Relaxed crystal structures

SrCuSn2 (Cmcm), relaxed in PBE:
{"group": "Cmcm", "cell": {"a": 4.634, "b": 19.615, "c": 4.599}, "sites": [["Sr", "4c", 0, 0.1084, 0.25], ["Cu", "4c", 0, 0.3247, 0.25], ["Sn", "4c", 0, 0.4567, 0.25], ["Sn", "4c", 0, 0.7493, 0.25]]}

Cs2SrAu4 (Pbam), relaxed in PBE:
{"group": "Pbam", "cell": {"a": 9.184, "b": 12.498, "c": 4.981}, "sites": [["Sr", "2a", 0, 0, 0], ["Cs", "4h", 0.0741, 0.3329, 0.5], ["Au", "4h", 0.1935, 0.0631, 0.5], ["Au", "4g", 0.2697, 0.1625, 0]]}

Rb3SrCa2Bi3 (Pmmn), relaxed in PBE:
{"group": "Pmmn", "origin": 2, "cell": {"a": 16.734, "b": 5.572, "c": 8.785}, "sites": [["Sr", "2b", 0.25, 0.75, -0.0038], ["Ca", "4f", 0.4176, 0.25, -0.0013], ["Bi", "2a", 0.25, 0.25, 0.2023], ["Bi", "4f", 0.5783, 0.25, 0.202], ["Rb", "2a", 0.25, 0.25, 0.6309], ["Rb", "4f", 0.5826, 0.25, 0.637]]}
